Crystal record: Li2MgTiS4 (I-4)

This crystal was built from Li2MgGeS4 (I-4; itself a constructed crystal) by replacing Ge by Ti.

VASP relaxed the cell in HSE06, with PBE PAW potentials (Li_sv, Mg, S, Ti_sv), a 520 eV cutoff, Gaussian smearing of 0.02 eV, 25% exact exchange screened at 0.2 1/Å, and energies, forces and stresses corrected to twice the k-points along each axis by r2SCAN's change. That geometry also served for mBEEF (VASP). A copy was also relaxed with r2SCAN (VASP) and the machine-learned potential PET-MAD-S 1.6.

Computing times, on virtual CPUs of a shared Intel Xeon server
Method | k-points | One run
HSE06 (VASP) | 3×3×3 | 12 min on 2 CPUs
r2SCAN (VASP) | 6×6×6 | 6.7 min on 1 CPU
mBEEF (VASP) | 6×6×6 | 9.7 min on 1 CPU
HSE12s (VASP) | 3×3×3 | 4.6 min on 4 CPUs
PET-MAD-S 1.6 | n/a | under 1 s on 1 CPU
One run is the wall time to compute the 8-atom cell from scratch, at fixed geometry with those k-points, plus any analysis of its bands, orbitals and charges, which differs between methods. Semilocal runs correct the energies, forces and stresses of HSE06 (VASP) and HSE12s (VASP) for a coarse k-mesh, and a single run's time leaves them out.

The formation energy's elemental references include the S8 molecule. mBEEF is a meta-GGA that was fitted to molecules, solids and adsorption together. mBEEF typically makes a semiconductor's gap 0.5 eV too narrow. The HSE06 k-mesh is coarse, which can put its gap about 0.05 eV off.

Property | Method and value
Band gap (eV) | HSE06 gives 3.54, r2SCAN gives 2.71, mBEEF gives 2.77
Formation energy (eV/atom) | HSE06 gives −1.449, r2SCAN gives −1.543, PET-MAD-S 1.6 gives −1.551
Volume per atom (Å³) | HSE06 gives 21.40, r2SCAN gives 21.41, PET-MAD-S 1.6 gives 21.47
Bulk modulus (GPa) | PET-MAD-S 1.6 gives 40
Harmonic-mean electron mass (m_e) | r2SCAN gives 2.813, mBEEF gives 2.515
Harmonic-mean hole mass (m_e) | r2SCAN gives 1.55

In HSE06 the gap is indirect.

At 0 K, PET-MAD-S 1.6 finds no imaginary vibration in a supercell of 64 atoms.

The crystal is tetragonal, I-4 (No. 82), with a = 5.634 Å, c = 10.786 Å. Its sites are Li 2a (0, 0, 0), 2d (1/2, 0, 1/4); Mg 2b (0, 0, 1/2); S 8g (0.233, 0.266, 0.1310); Ti 2c (0, 1/2, 1/4). Li has 4 S at 2.44 to 2.48 Å; Mg has 4 S at 2.45 Å; Ti has 4 S at 2.26 Å.